Relaxed surfaces of TlSn8Li6Br24 (C2)

Miller indices refer to the conventional cell with roughly a = 13.3 Å, b = 26.1 Å, c = 15.6 Å, beta = 115.4°. A slab's termination, or an adsorbate's site, needn't be the most stable one. Unless it was free, the lattice is the bulk crystal's, which may come from another functional.

A (100) slab (96 Br, 24 Li, 32 Sn and 4 Tl atoms), relaxed in r2SCAN with the first 62 atoms held:
156
Lattice="15.7669 0 0 0 26.4151 0 0 0 25.1303" pbc="T T F"
Br 5.844 9.039 10.634
Br 5.852 13.293 10.749
Br 13.779 26.329 10.664
Br 9.442 11.496 10.817
Br 13.735 22.071 10.823
Br 13.356 3.858 10.945
Br 9.183 6.964 10.946
Sn 14.762 11.002 10.871
Br 9.48 15.226 10.851
Br 1.507 19.642 10.925
Br 1.12 2.187 11.044
Br 5.432 4.879 11.034
Br 1.22 24.154 10.965
Br 9.75 2.153 11.118
Br 1.787 6.624 11.072
Br 5.491 17.262 11.105
Br 9.43 19.507 11.107
Br 12.682 13.478 11.229
Br 1.636 15.497 11.19
Br 4.815 26.349 11.166
Li 11.344 0.196 11.286
Li 3.387 8.572 11.332
Br 13.324 17.993 11.265
Br 5.125 21.769 11.264
Br 13.064 8.831 11.409
Br 1.681 10.544 11.398
Li 2.943 17.661 11.544
Br 9.702 24.684 11.476
Li 10.83 17.429 11.582
Li 10.416 9.087 11.713
Li 2.251 26.397 11.736
Li 6.266 13.19 13.394
Li 13.868 22.294 13.418
Li 13.453 4.222 13.548
Li 5.574 4.453 13.586
Br 14.582 11.476 13.654
Br 11.22 22.038 13.722
Br 6.836 23.751 13.732
Li 12.94 13.404 13.844
Li 5.13 21.78 13.799
Br 11.601 0.271 13.901
Br 6.881 2.289 13.941
Br 10.96 4.785 13.865
Br 3.392 8.562 13.867
Br 3.026 4.055 14.025
Br 14.853 6.3 14.023
Br 3.702 13.141 13.965
Br 14.534 15.361 14.013
Br 7.396 15.395 14.086
Br 3.085 18.086 14.097
Br 6.73 19.832 14.058
Br 7.01 6.434 14.206
Br 7.297 10.946 14.165
Br 10.928 17.065 14.185
Br 15.101 20.172 14.184
Br 14.804 2.019 14.28
Br 10.549 8.864 14.307
Sn 9.522 24.209 14.26
Br 14.842 24.703 14.313
Br 2.665 0.086 14.382
Br 10.505 13.122 14.466
Br 2.673 22.247 14.497
Br 4.21 10.546 7.439
Br 8.391 8.923 7.551
Br 8.835 13.365 7.625
Br 0.455 21.836 7.569
Br 11.654 2.249 7.737
Br 4.124 15.505 7.739
Br 8.172 17.973 7.663
Li 10.334 0.089 7.8
Br 0.24 4.968 7.838
Br 3.852 6.663 7.753
Li 2.452 8.718 7.819
Br 0.195 17.238 7.778
Br 12.102 19.522 7.769
Br 11.858 24.637 7.752
Br 4.619 2.105 7.918
Br 12.329 7.06 7.867
Li 2.686 17.552 7.922
Br 4.025 19.628 7.851
Br 0.983 26.368 7.897
Li 10.611 17.565 8.038
Br 4.53 24.121 8.023
Br 8.066 4.033 8.115
Li 10.897 9.142 8.054
Br 11.958 15.289 8.073
Br 15.733 9.019 8.247
Br 12.062 11.488 8.163
Br 7.723 22.041 8.205
Br 7.822 26.354 8.232
Br 15.642 13.278 8.333
Sn 6.671 10.859 8.729
Li 3.536 26.354 8.687
Sn 15.052 24.195 8.971
Sn 14.94 1.964 9.175
Sn 6.47 15.567 9.194
Sn 2.696 4.741 9.324
Sn 7.034 6.58 9.301
Sn 14.42 19.641 9.329
Sn 2.718 21.591 9.32
Sn 10.704 13.365 9.408
Tl 10.784 22.264 9.408
Sn 10.78 4.093 9.514
Sn 14.552 6.849 9.5
Tl 2.823 12.944 9.451
Sn 7.1 19.679 9.61
Sn 6.645 2.016 9.719
Sn 15.035 15.5 9.742
Sn 6.444 24.05 9.938
Sn 2.073 10.842 15.192
Sn 9.249 2.292 15.389
Sn 1.872 15.224 15.411
Sn 1.417 6.472 15.52
Sn 13.504 17.301 15.616
Sn 9.732 20.057 15.63
Sn 13.58 0.157 15.722
Tl 13.5 9.056 15.723
Tl 5.694 26.152 15.68
Sn 9.864 6.433 15.802
Sn 5.799 8.383 15.811
Sn 5.821 17.949 15.806
Sn 1.483 19.787 15.829
Sn 2.047 2.36 15.936
Sn 9.344 15.171 15.955
Sn 9.231 10.988 16.16
Li 4.981 13.147 16.443
Sn 1.846 24.067 16.402
Br 8.642 0.07 16.797
Br 0.794 8.833 16.925
Br 0.695 13.147 16.898
Br 8.551 22.226 16.883
Br 0.45 17.241 17.015
Br 12.222 24.696 16.968
Br 12.326 2.081 17.058
Li 13.672 4.358 17.093
Br 3.987 10.913 17.108
Li 13.386 22.35 17.076
Li 5.831 4.345 17.208
Br 7.534 13.16 17.234
Br 3.898 15.312 17.212
Br 4.492 6.421 17.279
Li 13.95 13.297 17.33
Br 8.276 18.176 17.292
Br 11.955 20.268 17.264
Li 6.065 21.926 17.311
Br 4.393 2.297 17.392
Br 8.322 4.031 17.353
Br 12.182 6.314 17.361
Br 12.426 11.43 17.378
Br 12.63 15.456 17.394
Br 4.665 19.871 17.377
Br 15.449 0.157 17.505
Br 0.345 4.765 17.467
Br 8.062 8.628 17.561
Br 0.126 22.13 17.58
Br 4.307 23.754 17.691

A (110) slab (48 Br, 12 Li, 16 Sn and 2 Tl atoms), relaxed in r2SCAN with the first 38 atoms held:
78
Lattice="14.8615 0 0 -3.0119 15.4765 0 0 0 26.8187" pbc="T T F"
Br 8.82 10.739 11.017
Br 10.122 3.721 11.069
Sn 7.56 1.471 11.428
Li 12.586 3.048 11.378
Br 1.128 10.636 11.432
Li 3.238 1.189 11.472
Li 1.28 7.968 11.598
Sn 6.601 9.316 11.69
Li 10.934 9.526 11.695
Br 3.721 7.187 11.806
Br 12.881 0.494 11.916
Br 2.371 15.453 12.064
Br 12.412 11.487 12.341
Sn 7.719 13.796 12.309
Br 11.39 7.134 12.378
Br 6.254 3.859 12.77
Sn 9.093 5.538 12.795
Br -0.8 4.386 13.029
Br 5.685 11.821 13.124
Br 2.19 0.989 13.772
Br 9.465 0.091 13.922
Sn 11.522 14.768 13.896
Br 0.371 7.927 14.042
Br 7.816 8.562 14.004
Br 9.225 12.941 14.543
Sn 12.794 6.027 14.794
Br 1.946 12.619 14.874
Br 10.712 4.098 14.989
Br 3.249 4.881 14.982
Li 9.181 10.451 14.987
Li 5.541 3.864 15.262
Tl -0.783 10.771 15.262
Li 4.258 11.642 15.326
Br 4.101 9.072 15.374
Li 10.92 1.526 15.486
Sn 1.172 3.12 15.477
Br 13.433 0.965 15.74
Br 6.199 1.397 15.828
Br 2.497 1.327 7.57
Br 0.843 9.602 7.616
Sn -1.045 7.732 7.827
Br 3.859 6.575 7.982
Sn 1.394 3.678 8.262
Li 4.679 0.431 8.456
Li 3.108 8.892 8.513
Br 1.953 13.43 8.455
Br 6.273 2.251 9.106
Br 13.964 2.697 9.139
Br 4.708 10.706 9.121
Br 12.094 9.272 9.157
Br 5.548 14.543 9.946
Br 0.018 6.579 9.991
Sn -0.951 11.938 10.082
Sn 4.986 5.366 10.198
Br 7.831 6.854 10.527
Sn 3.483 12.708 10.593
Br 2.63 3.597 10.746
Br -1.12 14.565 10.774
Br 11.329 9.231 15.569
Sn 2.055 7.339 16.273
Br -1.664 13.674 16.44
Br 6.698 5.393 16.645
Sn 0.947 14.283 16.789
Br 7.433 10.945 16.945
Br 0.165 5.678 17.081
Br 4.711 13.399 17.197
Br 2.742 2.435 17.615
Sn 6.149 8.771 17.583
Br 1.093 9.279 17.571
Br 9.587 1.441 17.791
Li 4.721 4.197 18.113
Sn 7.026 0.619 18.234
Br 3.493 6.572 18.3
Tl 8.957 4.483 18.416
Li 3.465 11.956 18.709
Br 1.086 12.551 18.889
Br 4.727 9.994 19.497
Br 6.414 3.152 19.644

A (130) slab (96 Br, 24 Li, 32 Sn and 4 Tl atoms), relaxed in r2SCAN with the first 78 atoms held:
156
Lattice="15.7669 0 0 -7.2501 22.7973 0 0 0 29.6841" pbc="T T F"
Br -1.185 15.109 11.448
Br 5.844 11.235 11.684
Br 12.262 7.879 11.844
Br 10.485 4.237 11.929
Br -6.047 22.72 11.925
Br 3.891 7.579 12.048
Br 0.851 18.674 11.963
Li -1.584 19.344 12.093
Br 7.297 15.219 12.176
Br 7.654 19.094 12.237
Br 9.126 0.043 12.342
Br -2.703 11.746 12.303
Li 10.416 12.142 12.271
Br 2.652 3.684 12.432
Li 0.104 4.272 12.361
Li 3.387 11.533 12.47
Li 5.09 19.587 12.529
Li 7.992 4.169 12.572
Sn 3.568 1.122 12.728
Sn 6.974 8.946 12.698
Sn 2.206 16.089 12.68
Sn -1.296 9.131 12.83
Sn 12.199 1.577 13.051
Sn 9.15 16.897 13.254
Br 0.246 6.599 13.493
Br -1.326 21.519 13.547
Br 9.183 10.288 13.557
Br -3.226 18.382 13.775
Br 6.641 2.296 13.944
Br 14.564 2.729 13.92
Br 1.787 10.194 13.907
Br 3.392 13.594 13.947
Br 4.059 17.659 13.91
Br 10.549 14.128 13.956
Br 5.504 21.803 13.977
Br 8.089 6.079 14.377
Sn 2.839 7.772 14.545
Sn 7.883 0.078 14.679
Tl -2.206 15.241 14.728
Sn 10.722 7.416 15.047
Tl 8.517 22.646 15.002
Sn 5.678 14.949 15.14
Br 5.432 9.151 15.307
Br 1.914 20.706 15.402
Br 3.013 1.093 15.46
Br 0.807 16.336 15.526
Br 9.843 1.593 15.588
Br 4.557 5.031 15.681
Br 11.695 4.952 15.666
Br -6.092 19.681 15.841
Sn -3.406 20.376 15.774
Br -0.914 12.411 15.881
Br 7.01 12.637 15.877
Br 7.964 16.521 16.027
Br -2.411 8.487 16.089
Sn -0.86 6.02 16.547
Sn 1.456 13.708 16.647
Sn 9.9 13.933 16.806
Li 0.94 18.581 16.847
Sn 6.538 6.458 16.858
Br 6.603 0.108 16.965
Br 10.96 11.404 17.024
Li 3.427 3.189 17.077
Li 5.574 10.985 17.133
Li 10.101 3.68 17.164
Br -1.708 18.68 17.232
Li -2.314 10.82 17.299
Br 0.863 3.627 17.447
Sn 4.673 22.663 17.399
Br 1.12 7.6 17.507
Li 7.969 18.593 17.487
Br 5.512 19.432 17.511
Br 9.75 7.64 17.577
Br 4.346 15.012 17.565
Br 3.026 11.112 17.712
Br 7.666 4.024 17.754
Br -3.498 15.083 17.78
Br 14.609 0.03 18.078
Br -4.792 18.553 7.244
Sn 10.504 12.263 7.806
Sn -2.43 19.953 7.934
Sn -0.132 4.758 8.063
Br -3.257 14.044 8.129
Br 10.49 6.156 8.387
Br 7.419 17.251 8.385
Br -1.269 17.629 8.525
Br 1.171 2.473 8.713
Br 1.902 6.328 8.726
Br 3.697 9.943 8.699
Br 11.938 10.226 8.68
Br 5.301 13.557 8.683
Br 8.663 2.601 8.824
Sn 6.131 11.042 8.883
Br 0.321 21.23 9.056
Sn 11.056 3.729 9.302
Sn 9.231 18.869 9.449
Sn 1.999 18.961 9.451
Li -2.88 16.029 9.71
Br 5.112 1.461 9.921
Sn 4.227 4.023 9.905
Li 10.657 8.27 9.865
Li 6.133 15.671 9.937
Br 9.285 12.769 10.112
Li 7.722 0.7 10.162
Br 8.158 8.626 10.177
Sn -0.962 12.605 10.24
Li 2.256 8.496 10.261
Br 3.651 16.46 10.322
Br -1.355 4.794 10.416
Br -0.176 9.306 10.353
Br -3.294 20.315 10.432
Br 4.011 20.41 10.369
Li -0.226 1.372 10.497
Br 13.132 0.947 10.579
Br -5.222 16.736 10.601
Br 6.4 5.087 10.922
Br 1.638 12.739 10.946
Li -1.657 13.43 18.438
Br 11.87 2.471 18.48
Br -4.195 21.292 18.737
Br 2.163 18.034 18.998
Br 13.784 6.073 19.08
Li 11.323 6.324 19.072
Br 0.501 14.553 19.057
Br 4.516 2.639 19.297
Br 7.379 10.015 19.254
Br 9.573 17.713 19.347
Li 0.451 22.353 19.298
Br 4.85 6.865 19.388
Br -1.309 11.183 19.518
Li 2.253 6.825 19.585
Br 3.073 21.982 19.566
Li -6.576 21.968 19.775
Li 5.022 14.551 19.911
Sn -0.185 3.248 20.001
Sn 4.412 19.092 19.985
Sn -2.955 19.239 19.976
Sn 1.771 11.6 20.121
Br 8.22 13.884 20.076
Sn 6.559 3.974 20.315
Br 9.904 5.167 20.708
Br 5.844 16.75 20.694
Br 11 11.031 20.831
Sn 8.621 11.551 20.788
Br -0.919 20.782 20.754
Br 1.364 1.262 20.9
Br 7.843 1.638 20.857
Br 4.449 12.347 21.036
Br 1.454 5.039 21.12
Br 1.998 9.031 21.101
Br 7.514 20.498 21.077
Tl 10.861 2.435 21.427
Tl 5.006 9.07 21.625
Sn 8.844 18.33 21.84
Br -4.686 19.833 22.299
Br 7.722 11.216 23.056
